Relaxed surfaces of Ba2TiNbO6 (Fm-3m)

Miller indices refer to the conventional cell with roughly a = 8.1 Å. A slab's termination, or an adsorbate's site, needn't be the most stable one. Unless it was free, the lattice is the bulk crystal's, which may come from another functional.

A (211) slab (14 Ba, 7 Nb, 42 O and 7 Ti atoms), relaxed in r2SCAN:
70
Lattice="5.726 0 0 0 14.0257 0 0 0 27.3753" pbc="T T F"
O 2.946 1.39 7.466
O 2.944 8.433 7.58
Ba 2.945 6.07 8.55
Ba 2.945 12.955 8.593
Nb 2.945 2.451 8.915
O 0.082 6.003 8.877
O 0.083 13.028 8.861
Ti 2.945 9.461 8.966
O 1.483 3.539 9.354
O 4.407 3.539 9.355
O 1.517 10.567 9.425
O 4.374 10.567 9.424
O 2.945 1.158 10.296
Ti 0.082 4.847 10.251
O 2.946 8.191 10.324
Nb 0.082 11.782 10.287
Ba 0.082 8.219 10.417
Ba 0.082 1.182 10.482
O 1.52 5.826 11.175
O 4.37 5.826 11.175
O 1.536 12.861 11.19
O 4.355 12.861 11.19
O 0.082 3.489 11.996
O 0.082 10.529 11.989
Ba 2.945 3.557 12.116
Nb 2.945 6.99 12.057
Ba 2.945 10.555 12.094
Ti 2.945 13.975 12.072
O 1.524 1.161 12.842
O 4.366 1.161 12.842
O 1.508 8.185 12.844
O 4.382 8.185 12.844
Nb 0.082 2.338 13.688
O 2.945 5.835 13.697
Ba 0.082 5.854 13.681
Ti 0.082 9.35 13.688
Ba 0.082 12.847 13.694
O 2.945 12.866 13.678
O 1.524 3.514 14.534
O 4.366 3.514 14.534
O 1.508 10.516 14.532
O 4.382 10.516 14.531
Ba 2.945 1.118 15.259
Ti 2.945 4.726 15.303
Ba 2.945 8.146 15.282
Nb 2.945 11.711 15.319
O 0.082 1.186 15.38
O 0.082 8.172 15.386
O 1.536 5.84 16.185
O 4.355 5.84 16.185
O 1.52 12.875 16.2
O 4.37 12.875 16.2
Ba 0.082 3.493 16.893
Ba 0.082 10.482 16.958
O 2.945 3.517 17.079
Nb 0.082 6.919 17.088
O 2.946 10.51 17.051
Ti 0.082 13.854 17.124
O 1.483 1.136 18.021
O 4.407 1.136 18.021
O 1.517 8.134 17.95
O 4.374 8.134 17.951
Ti 2.945 9.24 18.409
Nb 2.945 2.225 18.46
O 0.083 5.673 18.514
O 0.082 12.698 18.498
Ba 2.945 5.746 18.782
Ba 2.945 12.631 18.826
O 2.944 10.268 19.795
O 2.946 3.286 19.91

A (211) slab (14 Ba, 7 Nb, 42 O and 7 Ti atoms), relaxed in r2SCAN with the first 30 atoms held:
70
Lattice="5.726 0 0 0 14.0257 0 0 0 26.5512" pbc="T T F"
O 1.427 1.165 11.206
O 4.299 1.165 11.206
O 1.436 8.185 11.211
O 4.29 8.185 11.211
Nb 2.863 2.338 12.035
O 0 5.841 12.039
Ba 2.863 5.844 12.035
Ti 2.863 9.35 12.035
O 0 12.86 12.03
Ba 2.863 12.857 12.035
O 1.427 3.51 12.864
O 4.299 3.51 12.864
O 1.436 10.516 12.859
O 4.29 10.516 12.859
Ba 0 1.169 13.688
O 2.863 1.165 13.692
Ti 0 4.675 13.688
Ba 0 8.182 13.688
O 2.863 8.185 13.683
Nb 0 11.688 13.688
O 1.427 5.841 14.512
O 4.299 5.841 14.512
O 1.436 12.86 14.516
O 4.29 12.86 14.516
Ti 2.863 0 15.341
O 0 3.51 15.336
Ba 2.863 3.506 15.341
Nb 2.863 7.013 15.341
O 0 10.516 15.345
Ba 2.863 10.519 15.341
O 1.538 10.599 8.026
O 4.188 10.599 8.026
O 1.567 3.551 8.088
O 4.159 3.551 8.088
Ba 2.863 1.267 8.381
Ba 2.863 8.213 8.468
O 0 1.092 8.779
Ti 2.863 4.459 8.786
O 0 8.173 8.8
Nb 2.863 11.529 8.823
O 1.494 5.938 9.561
O 4.232 5.938 9.561
O 1.491 12.934 9.56
O 4.235 12.934 9.56
Ba 0 3.435 10.108
Ti 0 14.006 10.088
Nb 0 6.963 10.155
Ba 0 10.489 10.174
O 2.863 3.532 10.511
O 2.863 10.523 10.497
O 1.459 1.127 16.212
O 4.267 1.127 16.212
O 1.449 8.155 16.246
O 4.277 8.155 16.246
Ba 0 5.794 16.949
Ba 0 12.842 16.907
Nb 0 2.2 17.077
O 2.863 5.886 17.142
Ti 0 9.115 17.162
O 2.863 12.923 17.176
O 1.428 3.436 17.96
O 4.298 3.436 17.96
O 1.372 10.42 18.089
O 4.354 10.42 18.089
Ti 2.863 4.486 18.326
Nb 2.863 11.461 18.365
O 0 1.001 18.528
O 0 7.975 18.534
Ba 2.863 1.156 18.791
Ba 2.863 8.048 18.863

A (100) slab (6 Ba, 3 Nb, 18 O and 3 Ti atoms), relaxed in r2SCAN with the first 10 atoms held:
30
Lattice="5.726 0 0 0 5.726 0 0 0 25.928" pbc="T T F"
Nb 0 0 11.949
O 1.436 1.436 11.949
O 4.29 1.436 11.949
Ti 2.863 2.863 11.949
O 1.436 4.29 11.949
O 4.29 4.29 11.949
O 0 0 13.979
Ba 2.863 0 13.973
Ba 0 2.863 13.973
O 2.863 2.863 13.968
O 1.435 1.435 7.912
O 4.291 1.435 7.912
O 1.435 4.291 7.912
O 4.291 4.291 7.912
Ti 0 0 8.013
Nb 2.863 2.863 7.993
O 0 0 9.887
Ba 2.863 0 9.852
Ba 0 2.863 9.852
O 2.863 2.863 9.899
O 1.429 1.429 16.024
O 4.297 1.429 16.024
Nb 2.863 2.863 16.007
O 1.429 4.297 16.024
O 4.297 4.297 16.024
Ti 0 0 16.057
O 0 0 17.95
Ba 2.863 0 17.948
Ba 0 2.863 17.948
O 2.863 2.863 17.983

A (210) slab (12 Ba, 6 Nb, 36 O and 6 Ti atoms), relaxed in r2SCAN:
60
Lattice="8.0978 0 0 -4.0489 9.0536 0 0 0 26.6694" pbc="T T F"
O -0.155 2.112 7.791
Ba -1.992 6.464 8.072
O 5.776 3.706 8.502
O 2.139 3.513 8.718
Nb 0.162 3.552 8.827
O 4.218 8.101 8.901
O -0.151 8.229 8.915
Ti 4.036 3.79 9.073
Ba 6.138 0.788 9.358
O -0.082 5.449 9.541
Ba 1.997 0.878 9.715
O 4.049 5.433 9.792
O 4.099 2.656 10.527
Ti 0.023 7.314 10.497
O -0.056 2.748 10.572
O 2.012 7.297 10.625
Nb 3.999 7.323 10.625
O -2.016 7.202 10.672
O -0.015 0.047 11.499
O 0.007 9.033 11.534
Ba -1.977 4.56 11.575
Ba 1.992 4.599 11.598
Ti -0.016 1.813 12.436
O 2.025 1.831 12.368
Nb 4.065 1.774 12.423
O 6.075 1.803 12.433
O 0.03 6.293 12.427
O 4.016 6.352 12.467
O 4.049 3.636 13.304
Ba -2.002 8.134 13.324
Ba 2.002 8.162 13.346
O 0 3.607 13.365
O 0.032 0.891 14.202
O 4.018 0.95 14.242
O -2.026 5.44 14.237
Ti 4.065 5.43 14.234
Nb -0.016 5.469 14.246
O 2.024 5.412 14.301
Ba 2.057 2.644 15.071
Ba 6.026 2.682 15.095
O -0.007 7.264 15.135
O 4.064 7.196 15.171
O 6.065 0.041 15.998
Nb -3.999 8.974 16.044
O -2.012 8.999 16.044
O 4.105 4.495 16.097
O -0.05 4.587 16.143
Ti -0.023 8.982 16.172
O 0 1.81 16.878
Ba 2.052 6.365 16.954
O 4.131 1.794 17.129
Ba -2.089 6.455 17.311
Ti 0.013 3.453 17.596
Nb 3.887 3.691 17.842
O 0.151 8.068 17.754
O 3.88 8.195 17.768
O 1.909 3.73 17.952
O 6.37 3.537 18.167
Ba 6.04 0.779 18.598
O 4.204 5.131 18.878

A (110) slab (8 Ba, 4 Nb, 24 O and 4 Ti atoms), relaxed in r2SCAN:
40
Lattice="5.726 0 0 0 8.0978 0 0 0 27.2601" pbc="T T F"
O 1.408 0 8.019
O 4.318 0 8.019
Nb 2.863 0 9.087
O 2.863 2.167 9.207
O 2.863 5.93 9.207
Ba 0 1.85 9.255
Ba 0 6.248 9.255
Ti 2.863 4.049 9.61
O 1.405 4.049 10.698
O 4.321 4.049 10.698
O 1.424 0 10.771
O 4.302 0 10.771
Ti 0 0 12.175
Ba 2.863 1.95 12.202
O 0 2.026 12.167
Nb 0 4.049 12.231
O 0 6.072 12.167
Ba 2.863 6.148 12.202
O 1.421 0 13.638
O 4.305 0 13.638
O 1.442 4.049 13.622
O 4.284 4.049 13.622
Nb 2.863 0 15.029
O 2.863 2.023 15.093
Ba 0 2.099 15.058
Ti 2.863 4.049 15.085
Ba 0 5.999 15.058
O 2.863 6.075 15.093
O 1.439 4.049 16.489
O 4.287 4.049 16.489
O 1.458 0 16.562
O 4.268 0 16.562
Ti 0 0 17.65
Ba 2.863 2.199 18.006
Ba 2.863 5.899 18.006
O 0 1.882 18.053
O 0 6.216 18.053
Nb 0 4.049 18.173
O 1.455 4.049 19.242
O 4.271 4.049 19.242

A (100) slab (12 Ba, 6 Nb, 36 O and 6 Ti atoms), relaxed in r2SCAN:
60
Lattice="5.726 0 0 0 11.452 0 0 0 27.9581" pbc="T T F"
O 0 11.25 7.911
Ba 0 8.63 8.028
O 2.863 8.783 7.958
Ba 2.863 11.38 8.008
Nb 0 0.092 9.808
O 1.483 1.446 9.827
O 4.243 1.446 9.827
O 1.379 7.141 9.817
O 4.347 7.141 9.817
Ti 2.863 8.511 9.764
O 1.431 10.023 9.926
O 4.295 10.023 9.926
O 1.431 4.294 9.971
O 4.295 4.294 9.971
Ti 2.863 2.932 10.09
Nb 0 5.653 10.088
O 0 0.06 11.905
Ba 0 2.821 11.946
O 2.863 2.852 11.927
Ba 0 8.646 11.931
Ba 2.863 11.393 11.919
O 0 5.751 11.96
Ba 2.863 5.777 11.956
O 2.863 8.525 11.95
Ti 0 0.028 13.903
O 1.429 10.024 13.943
O 4.297 10.024 13.943
O 1.417 1.417 13.984
O 4.309 1.417 13.984
Nb 2.863 2.863 13.979
O 1.417 4.308 13.974
O 4.309 4.308 13.974
O 1.429 7.154 14.016
O 4.297 7.154 14.016
Nb 2.863 8.589 13.979
Ti 0 5.698 14.055
Ba 0 2.905 16.012
O 2.863 2.874 16.031
Ba 2.863 5.785 16.04
Ba 0 8.532 16.027
O 2.863 8.653 16.008
O 0 11.427 15.998
Ba 2.863 11.401 16.002
O 0 5.666 16.054
Nb 0 0.073 17.871
Ti 2.863 2.794 17.868
O 1.431 1.432 17.988
O 4.295 1.432 17.988
O 1.431 7.155 18.032
O 4.295 7.155 18.032
O 1.483 4.28 18.132
O 4.243 4.28 18.132
Nb 0 5.634 18.15
O 1.379 10.037 18.142
O 4.347 10.037 18.142
Ti 2.863 8.667 18.195
Ba 0 8.548 19.93
Ba 2.863 5.798 19.951
O 0 5.928 20.047
O 2.863 8.395 20

A (210) slab (24 Ba, 12 Nb, 72 O and 12 Ti atoms), relaxed in r2SCAN:
120
Lattice="9.9177 0 0 3.3059 14.7844 0 0 0 26.6694" pbc="T T F"
O 8.874 12.043 7.548
O 1.798 0.939 7.801
O 8.807 9.04 7.776
Ba 11.485 11.99 7.903
Ba 5.166 4.491 8.053
O 2.465 3.516 8.549
O 10.601 6.679 8.474
Nb 3.174 1.521 8.833
O 4.14 10.888 8.847
O 12.362 14.236 8.847
O 7.37 14.503 8.805
O 7.421 3.495 8.891
O 5.868 6.896 8.873
Nb 10.099 8.508 8.867
Ti 8.34 12.918 8.931
Ti 1.807 5.196 9.033
Ba 9.702 2.092 9.324
Ba 6.52 9.535 9.313
O 11.458 9.74 9.385
O 4.914 2.359 9.55
Ba 4.892 13.366 9.574
O 3.293 5.937 9.721
Ba 8.197 5.833 9.798
O 9.911 13.224 9.802
O 7.388 11.997 10.285
Ti 3.415 10.414 10.421
Ti 6.63 2.949 10.51
O 10.729 4.734 10.516
O 9.184 8.426 10.523
O 7.449 1.116 10.595
O 2.419 1.272 10.556
O 5.744 4.816 10.647
Nb 4.997 6.754 10.593
O 4.133 8.556 10.581
O 12.365 12.152 10.637
Nb 11.604 14.094 10.597
O 0.022 0.028 11.445
Ba 4.987 0.105 11.532
O 8.242 3.671 11.512
O 6.637 7.441 11.485
O 4.936 11.065 11.458
Ba 3.354 3.708 11.58
Ba 9.968 11.065 11.579
Ba 1.74 7.411 11.712
O 5.825 13.673 12.242
O 7.466 9.968 12.344
Nb 6.6 11.792 12.317
Ti 1.614 0.765 12.377
O 0.803 2.567 12.423
O 5.758 2.557 12.371
Nb 9.898 4.393 12.4
O 9.091 6.288 12.381
O 4.126 6.35 12.447
Ti 8.245 8.112 12.444
O 10.76 13.686 12.441
O 2.406 9.924 12.482
O 8.284 12.579 13.197
O 3.283 1.468 13.31
Ba 8.265 1.5 13.304
Ba 6.603 5.145 13.31
O 1.667 5.177 13.304
Ba 4.945 8.909 13.322
Ba 3.31 12.52 13.292
O 9.89 8.851 13.417
O 5.85 11.506 14.133
O 0.824 0.295 14.168
O 5.776 0.358 14.234
Nb 4.969 2.252 14.214
O 4.147 4.078 14.191
O 9.109 4.089 14.243
Ti 3.336 5.88 14.238
O 7.413 7.744 14.174
Ti 9.928 13.317 14.17
Nb 11.573 9.638 14.297
O 10.707 11.462 14.27
O 2.431 7.757 14.372
Ba 6.516 14.019 14.903
Ba 1.595 2.937 15.034
Ba 8.206 10.365 15.036
O 6.626 2.974 15.103
Ba 9.88 6.54 15.083
O 11.536 13.989 15.129
O 4.927 6.617 15.17
O 3.32 10.365 15.156
O 9.124 1.829 15.967
O 7.418 5.529 16.02
Nb 6.57 7.336 16.018
O 5.808 9.278 15.977
O 4.123 12.873 16.034
Nb 13.177 14.676 16.022
O 4.139 1.911 16.098
Ti 8.237 3.696 16.104
O 2.531 5.373 16.059
O 8.99 13.003 16.091
Ti 4.841 11.015 16.194
O 10.786 9.433 16.329
Ba 6.67 0.812 16.816
O 8.262 8.206 16.813
O 1.656 0.708 16.893
Ba 3.363 8.064 17.041
O 9.954 4.286 17.065
O 6.715 11.69 17.229
Ba 5.165 4.554 17.29
Ba 11.653 11.895 17.302
Ti 3.142 1.449 17.581
O 7.446 3.15 17.723
Ti 9.833 8.512 17.684
Nb 8.075 12.922 17.748
O 12.305 14.534 17.741
Nb 1.776 5.124 17.781
O 10.803 6.927 17.809
O 5.812 7.193 17.768
O 4.116 10.542 17.767
O 2.485 3.129 18.065
O 7.572 14.751 18.14
Ba 9.702 2.154 18.561
Ba 6.689 9.439 18.712
O 3.152 5.706 18.814
O 9.366 12.39 18.838
O 9.299 9.387 19.066
